Relaxed structures from a DFT study of these cases:
- an O vacancy with added 2 H near the interface of amorphous HfO2 on amorphous In2O3
- an O vacancy near the interface of amorphous HfO2 on amorphous In2O3

They can include metastable forms and reference structures, such as a clean host or a free molecule. Learned potentials proposed many of the starting structures, and made any amorphous part.

A periodic cell (H2Hf40In52O157, charge +4), relaxed in r2SCAN:
251
Lattice="11 0 0 0 11 0 0 0 26.2338" pbc="T T T"
O 10.912 9.555 0.003
Hf 7.763 8.174 0.24
Hf 5.729 5.426 0.333
O 5.87 9.515 0.307
In 1.916 5.583 0.387
O 9.576 7.189 0.402
In 9.788 0.265 0.529
O 3.978 6.357 0.49
O 1.183 0.877 0.647
O 10.861 4.602 0.555
O 7.73 0.946 0.667
O 2.652 3.663 1.054
In 4.285 8.289 1.167
O 2.656 9.62 1.252
In 5.819 0.381 1.435
In 0.746 2.879 1.639
O 6.609 7.175 1.619
O 8.725 9.506 1.613
O 3.873 1.316 1.686
O 9.925 1.835 1.919
In 10.882 8.556 1.886
In 8.076 2.95 2.068
O 5.67 4.606 2.136
O 1.205 6.865 2.089
In 10.242 5.702 2.361
In 2.24 0.225 2.567
O 6.297 2.041 2.679
In 4.314 3.109 2.769
O 8.427 4.871 2.874
O 0.682 4.442 3.178
O 4.187 7.55 3.166
O 0.361 10.161 3.237
In 6.677 6.007 3.38
In 7.676 9.262 3.35
O 5.802 10.269 3.355
O 1.258 1.842 3.533
O 9.861 7.538 3.473
In 2.395 6.388 3.751
In 10.22 0.997 3.929
O 8.611 2.284 4.145
O 3.45 4.515 4.156
O 7.184 7.703 4.528
In 6.58 1.103 4.56
In 4.369 9.054 4.604
O 4.485 2.123 4.671
O 2.925 10.656 4.689
O 8.396 10.648 4.756
In 1.568 3.54 4.858
O 2.387 8.058 5.176
In 1.056 9.667 5.213
O 6.486 5.256 5.303
In 9.143 7.456 5.423
In 8.608 3.689 5.68
O 1.557 5.653 5.652
In 4.947 3.906 5.807
O 10.845 0.396 5.856
O 6.783 2.727 5.945
O 10.773 3.456 6.057
O 9.201 5.591 6.191
O 5.689 0.09 6.333
In 3.675 0.969 6.296
O 4.798 8.237 6.477
O 10.605 8.751 6.496
O 2.107 2.394 6.654
In 6.257 6.704 6.843
In 9.082 10.298 6.758
In 2.961 6.794 6.879
In 0.041 5.316 7.083
O 7.976 8.106 7.088
O 4.509 5.447 7.228
In 0.101 1.899 7.431
O 4.629 2.557 7.537
O 8.897 2.42 7.624
In 6.655 1.667 7.679
In 5.53 9.671 7.992
O 3.625 10.787 8.139
O 1.862 5.186 8.246
O 7.661 10.847 8.18
O 2.173 8.026 8.387
O 10.758 10.952 8.374
In 2.977 3.424 8.478
O 7.436 5.257 8.571
O 10.447 6.74 8.642
In 0.201 8.769 8.704
O 6.011 7.775 8.878
In 8.275 7.25 9.026
H 2.653 7.894 9.239
H 10.511 0.165 9.287
O 1.417 2.035 9.319
In 8.626 3.487 9.409
O 6.568 2.439 9.627
O 10.588 4.06 9.559
In 2.41 0.221 9.733
O 9.371 9.038 9.744
In 5.944 4.628 9.882
In 0.847 5.705 9.958
O 5.913 10.248 10.143
O 4.019 4.03 10.17
In 8.133 10.82 10.271
O 1.206 9.724 10.424
O 9.293 1.678 10.659
In 5.357 1.21 10.861
O 3.317 7.366 10.935
In 5.473 8.036 10.908
In 0.26 2.69 11.084
O 7.783 7.373 11.093
O 3.413 1.125 11.346
O 7.731 4.256 11.27
O 5.596 5.96 11.488
O 0.366 7.012 11.48
O 1.596 4.564 11.597
In 9.594 8.195 11.806
In 3.616 5.338 11.891
In 1.863 8.477 11.968
O 6.862 0.927 12.198
O 8.742 10.101 12.16
In 8.202 2.575 12.436
In 7.47 5.92 12.617
O 0.895 1.509 12.787
O 10.159 3.599 12.77
O 5.675 8.673 12.897
In 0.072 5.431 13.049
In 2.89 2.299 13.109
O 4.431 3.651 13.073
O 0.108 8.97 13.274
O 9.341 6.724 13.368
In 7.022 10.129 13.442
O 3.071 9.099 13.496
In 10.196 10.809 13.551
O 3.709 6.152 13.942
O 9.195 1.55 14.029
O 7.132 3.351 14.157
O 1.505 3.909 14.215
O 6.455 5.978 14.43
O 3.631 1.022 14.586
Hf 0.055 2.581 14.606
Hf 4.449 8.041 14.578
O 8.804 9.381 14.714
Hf 5.372 4.205 14.804
O 0.657 6.379 14.816
In 2.199 10.467 14.779
O 6.858 0.352 15.152
O 0.43 0.509 15.18
Hf 10.4 7.992 15.211
Hf 2.388 5.498 15.487
O 6.216 8.47 15.462
O 9.627 3.619 15.632
Hf 7.919 2.18 15.672
O 1.169 8.856 15.703
O 3.554 3.851 15.867
O 3.821 9.746 16.052
Hf 4.885 0.611 16.221
O 9.08 6.498 16.179
O 3.375 7.171 16.237
O 5.874 2.588 16.278
Hf 7.06 6.861 16.356
O 9.144 0.791 16.625
O 0.891 2.465 16.575
Hf 8.067 10.039 16.565
O 5.7 5.328 16.657
O 9.926 9.1 16.973
Hf 9.34 4.757 17.28
Hf 2.348 8.569 17.323
Hf 0.097 0.829 17.449
O 1.783 5.069 17.37
O 8.024 3.228 17.502
O 6.256 10.792 17.504
O 3.599 1.152 17.621
O 7.452 8.376 17.647
Hf 2.562 3.136 17.654
Hf 6.235 4.008 18.02
O 1.388 10.36 17.969
O 0.779 7.471 18.085
O 7.621 5.646 18.232
O 4.388 3.455 18.541
O 10.604 4.498 18.751
O 8.533 10.268 18.843
O 1.475 1.698 18.949
O 10.045 1.601 19.046
Hf 10.183 8.647 18.973
Hf 6.562 9.692 19.145
O 3.201 9.054 19.165
Hf 1.246 5.843 19.329
Hf 2.91 0.162 19.405
O 5.81 7.891 19.466
O 2.119 3.907 19.634
O 3.182 6.247 19.614
O 9.05 7.298 19.864
O 4.952 10.76 19.917
Hf 0.212 2.976 20.127
O 6.132 4.499 20.08
Hf 7.151 6.442 20.196
Hf 8.938 0.6 20.444
O 10.558 10.024 20.37
Hf 4.093 3.72 20.519
Hf 4.027 7.687 20.533
O 7.216 1.837 20.614
O 0.482 7.551 20.571
O 3.676 1.745 20.787
O 7.193 10.282 21.078
O 0.283 4.982 21.164
O 1.981 10.776 21.242
O 8.439 5.192 21.284
O 9.583 2.526 21.354
Hf 5.622 0.825 21.52
O 5.49 6.646 21.515
Hf 7.466 3.539 21.841
Hf 9.91 6.598 21.834
Hf 0.897 9.152 21.811
O 1.099 2.517 21.982
O 3.205 4.746 21.998
O 7.832 7.626 22.019
O 2.807 8.128 22.078
O 5.384 2.904 22.157
O 9.305 0.179 22.408
O 10.049 8.565 22.678
Hf 2.499 1.121 22.832
O 4.286 10.972 22.756
Hf 8.07 9.59 22.912
Hf 1.341 4.497 22.976
O 6.482 4.822 23.24
O 0.726 6.543 23.153
Hf 10.265 1.829 23.27
Hf 6.462 6.854 23.369
O 6.807 0.386 23.563
O 8.272 2.92 23.558
Hf 4.465 4.415 23.623
O 6.187 8.89 23.664
O 0.836 0.629 23.819
O 3.016 2.85 23.838
O 9.324 6.29 23.922
O 4.546 6.476 23.937
O 1.209 9.073 23.896
Hf 2.655 7.361 24.028
O 10.85 3.677 24.051
O 2.498 5.253 24.513
Hf 5.068 10.38 24.549
Hf 10.519 7.878 24.708
O 8.645 9.024 24.823
O 3.171 0.456 24.884
O 9.368 1.231 25.001
Hf 7.404 1.836 25.086
O 3.57 8.924 25.072
In 9.372 4.653 25.221
O 6.929 6.619 25.394
O 4.971 3.886 25.525
O 5.475 1.168 25.623
O 1.297 7.343 25.643
Hf 1.821 10.17 25.62
In 3.523 2.261 25.926
O 7.771 3.709 26.221

A periodic cell (H2Hf40In52O157, charge +4), relaxed in HSE06:
251
Lattice="11 0 0 0 11 0 0 0 26.2338" pbc="T T T"
Hf 5.609 5.395 0.265
In 1.872 5.596 0.325
Hf 7.766 8.224 0.275
O 5.823 9.508 0.292
O 9.559 7.207 0.407
O 10.856 4.594 0.468
O 3.926 6.383 0.473
In 9.784 0.279 0.58
O 1.1 0.905 0.57
O 7.715 0.947 0.697
O 2.662 3.692 0.965
In 4.182 8.335 1.093
O 2.605 9.674 1.155
In 5.74 0.381 1.409
In 0.772 2.908 1.533
O 3.792 1.332 1.635
O 8.672 9.533 1.677
O 9.94 1.925 1.904
O 6.762 7.405 1.874
In 10.781 8.578 1.868
In 7.999 2.867 1.988
O 1.152 6.936 1.953
O 5.623 4.67 2.092
In 10.246 5.712 2.234
In 2.139 0.219 2.468
O 6.156 2.07 2.583
In 4.244 3.13 2.721
O 8.494 4.767 2.765
O 0.835 4.595 3.025
O 4.063 7.571 3.047
O 0.289 10.207 3.129
In 6.816 5.872 3.323
In 7.391 9.083 3.302
O 5.583 10.236 3.29
O 1.361 1.921 3.401
O 9.857 7.453 3.442
In 2.327 6.319 3.577
In 10.261 1.262 3.911
O 8.332 2.13 4.036
O 3.408 4.493 4.161
In 6.512 1.089 4.506
In 4.108 9.039 4.497
O 4.546 2.127 4.63
O 7.226 7.494 4.64
O 2.688 10.617 4.663
In 1.455 3.628 4.782
O 7.834 10.431 4.835
O 2.167 7.911 4.956
In 0.829 9.515 5.089
O 6.637 4.982 5.223
O 10.53 2.931 5.263
In 9.232 7.238 5.395
In 8.472 3.598 5.607
O 10.526 0.156 5.67
In 4.985 3.866 5.842
O 1.308 5.505 5.787
In 3.41 1.105 6.026
O 6.8 2.43 6.202
O 9.284 5.421 6.184
O 4.637 8.174 6.293
O 10.38 8.676 6.411
In 6.203 6.786 6.515
O 1.861 2.36 6.615
In 8.729 10.023 6.629
O 5.018 10.913 6.624
In 2.759 6.732 6.798
In 10.915 1.699 7.024
O 4.526 5.575 6.973
O 7.84 7.923 7.224
O 4.366 2.589 7.432
In 10.924 4.997 7.361
O 9.629 3.195 7.651
O 2.245 8.589 7.74
In 6.12 1.322 7.83
O 8.01 0.284 8.038
In 4.252 9.438 8.026
O 1.869 5.083 8.313
O 0.068 0.085 8.367
O 10.708 6.796 8.589
In 2.9 3.309 8.669
O 7.501 5.256 8.71
In 0.421 8.915 8.66
In 8.626 7.069 8.965
O 4.161 0.216 9.226
H 0.351 0.575 9.15
O 4.77 7.956 9.309
In 8.629 3.498 9.477
O 6.56 2.443 9.562
O 9.566 9.021 9.648
O 1.504 2.05 9.67
O 10.464 4.384 9.973
In 5.98 4.673 9.992
In 8.56 10.889 10.046
In 1.034 5.812 10.069
H 3.534 7.366 10.114
O 4.056 4.11 10.196
In 2.471 0.373 10.427
O 6.59 10.268 10.421
O 1.379 9.678 10.523
O 9.298 1.823 10.699
O 2.826 7.004 10.752
In 5.513 1.033 10.871
O 7.873 7.362 10.933
In 5.939 8.312 10.914
In 0.256 2.853 11.21
O 7.621 4.29 11.405
O 5.558 6.172 11.489
O 0.269 7.034 11.568
O 1.603 4.596 11.733
O 3.68 1.231 11.793
In 9.578 8.269 11.81
In 3.652 5.313 11.96
In 1.831 8.378 12.098
O 8.906 10.239 12.094
O 6.736 1.175 12.502
In 8.193 2.645 12.542
In 7.36 6.005 12.662
O 0.89 1.49 12.808
O 10.15 3.625 12.929
In 10.952 5.49 13.046
O 5.851 8.762 12.963
O 4.484 3.805 13.219
In 2.965 2.408 13.334
O 0.113 8.969 13.331
O 9.206 6.793 13.351
O 3.16 9.161 13.421
In 7.148 10.326 13.378
In 10.311 10.877 13.519
O 3.431 6.379 13.806
O 9.211 1.547 14.089
O 7.259 3.503 14.329
O 1.574 3.844 14.282
O 6.207 6.117 14.444
Hf 4.549 8.038 14.553
Hf 0.082 2.568 14.656
O 8.832 9.437 14.7
O 3.601 1.067 14.767
O 0.561 6.325 14.84
In 2.257 10.443 14.794
Hf 5.453 4.199 14.931
O 6.896 0.359 15.227
O 0.482 0.485 15.209
Hf 10.399 8.03 15.212
Hf 2.371 5.534 15.447
O 6.256 8.486 15.583
Hf 7.973 2.167 15.743
O 9.694 3.586 15.729
O 1.227 8.8 15.683
O 3.596 3.925 15.9
O 3.867 9.713 16.036
O 9.047 6.494 16.184
O 3.455 7.141 16.221
Hf 4.933 0.589 16.27
O 5.922 2.56 16.358
Hf 7.06 6.881 16.436
O 0.944 2.435 16.607
Hf 8.079 10.027 16.564
O 9.182 0.764 16.669
O 5.791 5.286 16.727
O 9.963 9.104 16.964
Hf 9.36 4.764 17.308
Hf 2.398 8.534 17.308
O 1.789 5.076 17.354
Hf 0.149 0.797 17.459
O 6.284 10.738 17.549
Hf 2.597 3.149 17.642
O 8.078 3.213 17.571
O 3.669 1.15 17.684
O 7.554 8.356 17.72
O 1.481 10.351 17.922
Hf 6.297 3.972 18.098
O 0.795 7.473 18.092
O 7.653 5.623 18.306
O 4.419 3.462 18.557
O 10.631 4.492 18.764
O 8.555 10.257 18.864
O 1.507 1.672 18.962
Hf 10.155 8.609 18.963
O 10.086 1.572 19.061
O 3.228 9.025 19.159
Hf 6.597 9.651 19.17
Hf 1.263 5.831 19.313
Hf 2.942 0.138 19.393
O 5.827 7.843 19.466
O 2.138 3.891 19.617
O 3.196 6.236 19.612
O 9.048 7.276 19.911
O 4.976 10.71 19.947
Hf 0.235 2.952 20.119
O 6.141 4.479 20.14
Hf 7.155 6.424 20.25
O 10.585 9.99 20.334
Hf 8.96 0.587 20.44
Hf 4.092 3.687 20.515
Hf 4.041 7.67 20.529
O 7.228 1.821 20.617
O 0.471 7.513 20.564
O 3.696 1.716 20.798
O 7.215 10.266 21.087
O 0.303 4.95 21.159
O 1.992 10.747 21.24
O 8.453 5.159 21.31
O 9.603 2.49 21.358
Hf 5.645 0.795 21.524
O 5.494 6.656 21.566
Hf 7.467 3.516 21.849
Hf 9.919 6.566 21.832
Hf 0.889 9.127 21.777
O 1.11 2.487 21.974
O 3.21 4.736 21.981
O 7.825 7.594 22.045
O 2.792 8.092 22.058
O 5.392 2.889 22.168
O 9.332 0.138 22.397
O 10.038 8.533 22.665
O 4.294 10.951 22.743
Hf 2.518 1.099 22.799
Hf 8.075 9.564 22.907
Hf 1.339 4.465 22.956
O 0.69 6.503 23.146
Hf 10.271 1.784 23.27
O 6.499 4.807 23.273
Hf 6.479 6.837 23.421
O 6.806 0.36 23.543
O 8.283 2.877 23.556
Hf 4.463 4.399 23.584
O 6.188 8.87 23.666
O 0.857 0.601 23.814
O 3.015 2.84 23.812
O 9.276 6.27 23.944
O 1.186 9.049 23.853
O 10.849 3.637 24.026
O 4.563 6.439 23.987
Hf 2.643 7.346 23.997
O 2.495 5.242 24.476
Hf 5.056 10.353 24.534
Hf 10.495 7.86 24.694
O 8.626 9.002 24.817
O 3.173 0.45 24.854
O 9.365 1.172 25.004
O 3.539 8.919 25.029
Hf 7.415 1.785 25.073
In 9.347 4.584 25.155
O 4.948 3.849 25.492
O 6.856 6.652 25.517
Hf 1.751 10.199 25.532
O 5.479 1.138 25.602
O 1.281 7.334 25.576
In 3.515 2.24 25.883
O 7.766 3.651 26.163
O 10.871 9.562 26.204

A periodic cell (H2Hf40In52O157, charge +2), relaxed in HSE06:
251
Lattice="11 0 0 0 11 0 0 0 26.2338" pbc="T T T"
O 7.832 3.68 0.011
Hf 7.719 8.13 0.218
O 9.555 7.193 0.275
O 5.797 9.435 0.32
Hf 5.728 5.437 0.352
In 1.866 5.659 0.444
O -0.001 4.594 0.46
O 3.999 6.379 0.466
O 1.043 0.906 0.561
In 9.824 0.253 0.659
O 7.729 0.929 0.767
O 2.714 3.689 0.991
O 2.719 9.775 1.056
In 4.096 8.284 1.204
In 5.729 0.354 1.405
In 0.764 2.924 1.411
O 3.795 1.308 1.596
O 6.718 6.987 1.592
O 8.664 9.398 1.626
In 10.81 8.306 1.788
O 9.919 1.998 1.935
O 1.635 7.246 1.93
In 7.946 2.855 2.076
O 5.597 4.591 2.158
In 2.111 0.207 2.426
O 6.122 2.022 2.676
In 4.198 3.083 2.698
O 0.265 10.126 2.939
O 1.051 4.853 2.998
O 8.266 4.668 3.22
O 4.288 7.589 3.235
O 1.39 2.018 3.299
In 7.55 9.284 3.304
O 5.696 10.254 3.274
In 6.517 5.967 3.444
In 10.177 5.414 3.626
In 2.45 6.435 3.644
O 10.108 7.532 3.706
In 10.338 1.522 3.968
O 8.296 1.969 4.133
O 3.504 4.552 4.187
O 7.15 7.656 4.42
O 2.679 10.563 4.482
In 6.379 0.967 4.569
O 4.303 2.05 4.627
In 1.594 3.635 4.721
In 4.275 9.11 4.698
O 10.454 3.52 4.771
In 0.745 9.509 4.881
O 7.948 10.369 5.017
O 2.244 8.021 5.109
In 8.299 3.684 5.417
O 6.383 5.104 5.434
O 10.825 0.377 5.586
In 8.891 7.656 5.562
O 1.357 5.565 5.716
O 9.27 5.654 5.707
In 4.821 3.75 5.776
In 3.189 0.916 6.061
O 6.68 2.464 6.145
O 5.14 10.735 6.099
O 1.715 2.458 6.5
O 4.608 7.962 6.526
O 10.39 8.853 6.495
In 9.153 10.654 6.645
In 2.689 6.823 6.82
In 10.774 5.048 6.979
In 5.948 6.37 7.142
O 4.088 5.234 7.237
O 7.585 7.829 7.199
O 9.486 3.291 7.285
O 4.241 2.377 7.37
H 2.337 10.837 7.538
In 5.795 9.359 7.74
In 6.056 1.393 7.778
In 0.205 1.97 7.899
O 7.503 10.771 8.037
O 1.471 7.515 8.341
O 10.347 0.103 8.362
O 1.296 4.658 8.371
In 3.034 3.61 8.485
O 7.09 5.202 8.608
In 0.286 9.194 8.595
O 9.874 5.864 8.871
O 4.8 10.939 8.866
In 8.128 7.158 9.128
O 5.862 7.711 9.058
In 8.787 4.02 9.184
O 1.841 2.005 9.404
In 2.815 0.178 9.54
O 6.511 2.363 9.557
O 10.402 2.876 9.686
O 9.534 8.736 9.672
In 0.894 6.073 9.784
In 8.451 10.486 10.031
O 3.975 4.135 10.222
In 5.981 4.341 10.2
H 9.582 1.809 10.265
O 1.5 9.778 10.254
In 5.668 0.793 10.723
O 6.552 9.907 10.817
O 9.005 1.257 10.863
In 5.563 7.921 11.137
In 0.782 2.844 11.19
O 7.913 4.219 11.177
O 3.444 7.335 11.227
O 7.831 7.258 11.191
O 3.727 0.767 11.329
O 1.573 4.797 11.447
O 0.403 7.138 11.447
O 5.701 5.81 11.69
In 9.609 8.12 11.921
In 1.921 8.571 11.94
In 3.628 5.368 12.004
O 8.802 10.016 12.221
In 8.255 2.536 12.389
O 6.581 1.213 12.5
O 10.296 3.538 12.672
In 7.587 5.772 12.737
O 1.333 1.709 12.833
In 3.406 1.964 12.947
In 0.154 5.433 13.039
O 4.43 3.681 13.106
O 5.73 8.594 13.152
In 6.92 10.261 13.185
O 0.145 8.97 13.327
O 9.425 6.592 13.384
O 3.079 9.061 13.562
In 10.046 10.678 13.752
O 9.273 1.569 13.976
O 7.212 3.506 14.085
O 3.953 6.058 14.146
O 1.418 4.116 14.271
Hf 0.188 2.575 14.53
O 3.765 0.895 14.619
O 6.684 6 14.581
O 0.81 6.539 14.711
Hf 5.382 4.32 14.823
Hf 4.478 8.072 14.757
O 8.85 9.217 14.836
In 2.238 10.446 14.815
O 6.933 0.298 15.128
O 0.471 0.487 15.079
Hf 10.528 7.988 15.296
Hf 2.4 5.502 15.524
Hf 7.956 2.225 15.568
O 9.706 3.6 15.585
O 6.151 8.396 15.823
O 1.226 8.894 15.776
O 3.569 3.855 15.896
O 3.84 9.734 16.114
Hf 4.955 0.596 16.247
O 5.912 2.599 16.201
O 9.257 6.513 16.276
O 3.327 7.177 16.327
Hf 7.162 6.84 16.445
O 0.949 2.365 16.529
O 9.149 0.859 16.553
Hf 8.111 10.092 16.572
O 5.705 5.349 16.702
O 10.123 9.514 17.04
Hf 9.416 4.699 17.238
O 1.695 5.029 17.346
Hf 0.09 0.729 17.424
O 8.035 3.232 17.414
Hf 2.331 8.552 17.417
O 6.278 10.709 17.497
O 3.677 1.179 17.632
Hf 2.562 3.115 17.636
O 7.872 8.368 17.74
O 1.554 10.424 17.934
Hf 6.253 3.986 17.999
O 0.654 7.484 18.05
O 7.663 5.603 18.224
O 4.4 3.455 18.536
O 10.598 4.434 18.762
O 1.501 1.7 18.936
Hf 9.987 8.622 18.888
O 8.464 10.389 18.854
O 10.089 1.552 19.041
O 3.235 9.088 19.203
Hf 6.573 9.683 19.167
Hf 1.187 5.83 19.32
Hf 2.94 0.182 19.395
O 5.848 7.847 19.359
O 3.102 6.343 19.483
O 2.135 3.916 19.618
O 9.022 7.217 19.918
O 4.997 10.775 19.915
Hf 0.24 2.939 20.126
O 6.144 4.457 20.063
Hf 7.15 6.393 20.197
O 10.507 9.95 20.283
Hf 8.951 0.611 20.456
Hf 4.1 3.673 20.512
O 0.446 7.483 20.545
Hf 4.022 7.669 20.484
O 7.224 1.818 20.631
O 3.666 1.722 20.804
O 0.281 4.931 21.146
O 7.191 10.259 21.088
O 1.934 10.772 21.218
O 8.429 5.144 21.293
O 9.608 2.481 21.357
O 5.476 6.644 21.455
Hf 5.648 0.797 21.557
Hf 0.856 9.112 21.72
Hf 9.899 6.546 21.828
Hf 7.444 3.514 21.86
O 1.102 2.493 21.989
O 3.205 4.734 21.954
O 7.796 7.592 22.021
O 2.772 8.101 21.993
O 5.378 2.874 22.148
O 9.33 0.136 22.409
O 10.016 8.527 22.625
O 4.272 10.946 22.738
Hf 2.499 1.103 22.805
Hf 8.056 9.564 22.901
Hf 1.33 4.465 22.976
O 0.725 6.505 23.093
O 6.445 4.82 23.191
Hf 10.242 1.803 23.305
Hf 6.414 6.85 23.344
O 6.793 0.357 23.549
O 8.228 2.818 23.547
Hf 4.434 4.425 23.613
O 6.15 8.879 23.628
O 0.844 0.628 23.841
O 3.009 2.852 23.806
O 1.157 9.068 23.799
O 9.333 6.261 23.916
O 4.499 6.48 23.866
O 10.794 3.67 24.012
Hf 2.597 7.343 23.958
O 2.492 5.242 24.488
Hf 5.028 10.329 24.544
Hf 10.474 7.896 24.667
O 8.587 9.003 24.792
O 3.17 0.488 24.851
O 3.497 8.939 24.937
O 9.368 1.162 25.056
Hf 7.44 1.793 25.118
In 9.448 4.735 25.334
O 6.879 6.6 25.346
O 5.021 3.88 25.49
Hf 1.741 10.204 25.49
O 5.506 1.118 25.618
O 1.254 7.333 25.552
In 3.581 2.277 25.873
O 10.879 9.54 26.2

A periodic cell (Hf40In52O158), relaxed in r2SCAN:
250
Lattice="11 0 0 0 11 0 0 0 26.2338" pbc="T T T"
Hf 7.693 8.204 0.199
O 5.851 9.533 0.194
Hf 5.521 5.546 0.288
O 9.493 7.214 0.393
O 10.734 4.684 0.527
In 1.813 5.691 0.451
In 9.792 0.302 0.625
O 1.033 0.854 0.587
O 3.85 6.54 0.567
O 7.673 0.965 0.72
O 2.589 3.716 0.936
O 2.714 9.627 1.167
In 5.688 0.383 1.374
In 0.698 2.92 1.475
In 4.395 8.389 1.476
O 3.721 1.325 1.582
O 6.441 7.261 1.615
O 8.604 9.516 1.595
O 9.855 2.004 1.921
In 10.697 8.542 1.881
In 7.853 2.896 1.993
O 5.526 4.628 2.057
O 1.139 7.006 2.086
In 10.056 5.654 2.421
In 2.1 0.173 2.478
O 6.045 2.008 2.655
In 4.153 3.086 2.709
O 0.773 4.59 2.939
O 8.218 4.778 3.004
O 5.484 9.972 3.019
O 0.208 10.195 3.111
O 1.285 1.922 3.345
In 7.477 9.223 3.291
In 6.209 6.083 3.429
O 4.196 7.38 3.388
O 9.67 7.49 3.446
In 2.241 6.394 3.754
In 10.208 1.47 4.008
O 8.197 2.081 4.008
O 3.381 4.492 4.114
O 6.979 7.681 4.493
O 2.698 10.578 4.503
In 6.344 1.043 4.634
O 4.345 2.027 4.651
In 1.437 3.601 4.686
In 4.234 9.02 4.812
O 7.888 10.533 4.847
In 0.823 9.65 5.111
O 10.364 3.297 5.168
In 8.199 3.836 5.159
O 2.22 8.051 5.19
O 6.277 5.096 5.304
O 1.273 5.613 5.544
In 8.883 7.461 5.452
O 10.664 0.415 5.725
In 4.74 3.744 5.813
O 8.993 5.532 5.965
O 5.12 10.681 6.059
In 3.24 0.879 6.152
O 6.716 2.523 6.198
O 10.306 8.789 6.343
O 1.87 2.534 6.441
O 4.582 7.945 6.637
In 8.941 10.419 6.659
In 10.717 4.846 6.851
In 2.612 6.719 6.907
In 6.006 6.383 7.142
O 7.611 8.013 7.108
O 4.148 5.234 7.188
In 0.3 1.608 7.533
O 4.246 2.362 7.476
O 1.885 10.872 7.581
O 9.886 3.148 7.834
In 5.709 9.419 7.837
In 6.11 1.53 7.935
O 1.511 5.001 8.085
O 7.404 10.837 8.057
O 10.111 0.064 8.375
O 1.566 7.701 8.396
In 2.942 3.617 8.543
O 7.196 5.228 8.595
O 9.849 6.03 8.563
In 0.442 9.395 8.575
In 8.203 7.282 9.029
O 4.725 10.996 8.968
O 5.969 7.741 9.075
O 1.532 2.128 9.365
In 9.051 4.082 9.456
In 2.727 0.36 9.604
In 0.69 6.16 9.573
O 9.64 8.822 9.644
O 6.508 2.346 9.768
In 8.655 10.859 10.022
O 4.057 4.369 10.074
In 6.077 4.409 10.173
O 1.453 9.938 10.408
O 10.768 4.537 10.582
O 9.428 1.815 10.67
O 6.696 10.027 10.834
In 5.551 0.813 10.935
In 0.413 2.627 11.162
O 7.962 7.324 11.16
In 5.737 8 11.161
O 7.943 4.286 11.269
O 3.639 7.408 11.267
O 3.578 1.154 11.379
O 0.652 7.057 11.417
O 5.817 5.876 11.714
In 9.797 8.213 11.717
O 2.015 4.171 11.926
In 2.073 8.593 11.883
In 3.756 5.39 11.968
O 9.06 10.208 12.067
In 8.35 2.562 12.411
O 6.786 1.186 12.525
In 0.306 5.307 12.73
In 7.72 5.863 12.727
O 0.956 1.421 12.867
In 2.986 2.403 13.045
O 10.271 3.544 12.992
O 4.612 3.68 13.131
O 5.878 8.664 13.201
O 0.257 8.975 13.2
In 7.219 10.259 13.218
O 9.601 6.718 13.3
In 10.412 10.86 13.504
O 3.154 9.091 13.579
O 9.233 1.495 14.061
O 7.286 3.545 14.139
O 4.056 6.076 14.177
O 1.631 3.806 14.443
O 0.913 6.362 14.501
O 3.649 1.076 14.602
O 6.818 6.062 14.582
Hf 0.131 2.571 14.685
Hf 4.555 8.101 14.735
Hf 5.474 4.351 14.793
O 8.924 9.295 14.776
In 2.255 10.479 14.81
Hf 10.531 7.822 14.942
O 6.92 0.334 15.157
O 0.487 0.486 15.252
Hf 2.476 5.479 15.499
Hf 7.946 2.24 15.6
O 9.693 3.622 15.686
O 1.129 8.788 15.693
O 6.188 8.429 15.879
O 3.669 3.892 15.976
O 3.863 9.777 16.069
Hf 4.941 0.656 16.158
O 5.928 2.637 16.228
O 9.335 6.534 16.23
O 3.344 7.207 16.31
Hf 7.223 6.877 16.435
Hf 8.168 10.141 16.535
O 9.118 0.933 16.643
O 0.881 2.421 16.7
O 5.753 5.428 16.705
O 10.169 9.728 17.173
Hf 9.424 4.738 17.292
Hf 2.276 8.554 17.338
O 1.74 5.087 17.355
Hf 0.069 0.695 17.473
O 8.031 3.276 17.49
O 6.255 10.72 17.467
O 3.701 1.216 17.628
Hf 2.581 3.119 17.621
O 7.978 8.407 17.74
O 1.657 10.456 17.826
Hf 6.248 4.043 17.993
O 0.681 7.513 18.142
O 7.694 5.667 18.249
O 4.416 3.478 18.566
O 10.619 4.477 18.817
Hf 9.981 8.648 18.853
O 8.414 10.443 18.9
O 1.501 1.638 19.032
O 10.067 1.584 19.091
Hf 6.555 9.708 19.121
O 3.192 9.021 19.19
Hf 2.947 0.165 19.347
Hf 1.227 5.838 19.345
O 5.869 7.843 19.362
O 2.126 3.894 19.623
O 3.183 6.219 19.617
O 9.074 7.207 19.94
O 4.969 10.759 19.905
Hf 0.247 2.936 20.133
O 6.161 4.498 20.09
Hf 7.17 6.423 20.205
O 10.527 9.942 20.277
Hf 8.92 0.638 20.458
Hf 4.087 3.719 20.51
Hf 4.039 7.672 20.497
O 7.205 1.837 20.63
O 0.525 7.449 20.642
O 3.691 1.747 20.794
O 7.14 10.265 21.104
O 0.302 4.934 21.204
O 1.973 10.75 21.222
O 8.442 5.16 21.323
O 9.581 2.529 21.389
Hf 5.61 0.817 21.526
O 5.494 6.666 21.522
Hf 0.872 9.118 21.734
Hf 7.463 3.524 21.849
Hf 9.922 6.556 21.826
O 1.089 2.485 22.006
O 3.193 4.753 22.008
O 7.81 7.622 22.012
O 2.812 8.071 22.05
O 5.381 2.902 22.174
O 9.318 0.144 22.402
O 10.028 8.541 22.649
O 4.267 10.963 22.735
Hf 2.475 1.076 22.807
Hf 8.044 9.573 22.874
Hf 1.333 4.463 23.013
O 6.48 4.811 23.241
O 0.666 6.485 23.217
Hf 10.252 1.793 23.292
Hf 6.483 6.838 23.375
O 6.795 0.368 23.543
O 8.261 2.898 23.578
Hf 4.462 4.402 23.606
O 6.157 8.866 23.637
O 0.816 0.595 23.811
O 2.995 2.841 23.807
O 1.165 9.044 23.826
O 9.236 6.29 23.915
O 4.566 6.441 24.008
Hf 2.637 7.34 24.002
O 10.835 3.635 24.088
O 2.477 5.255 24.541
Hf 5.023 10.334 24.536
Hf 10.475 7.878 24.683
O 8.589 8.998 24.79
O 3.12 0.441 24.875
O 3.523 8.94 24.919
O 9.341 1.153 25.019
Hf 7.396 1.78 25.077
In 9.291 4.636 25.178
O 6.895 6.593 25.42
O 4.913 3.923 25.524
O 5.439 1.179 25.575
O 1.272 7.411 25.618
Hf 1.781 10.096 25.567
In 3.487 2.272 25.863
O 7.743 3.636 26.177
O 10.85 9.55 26.201
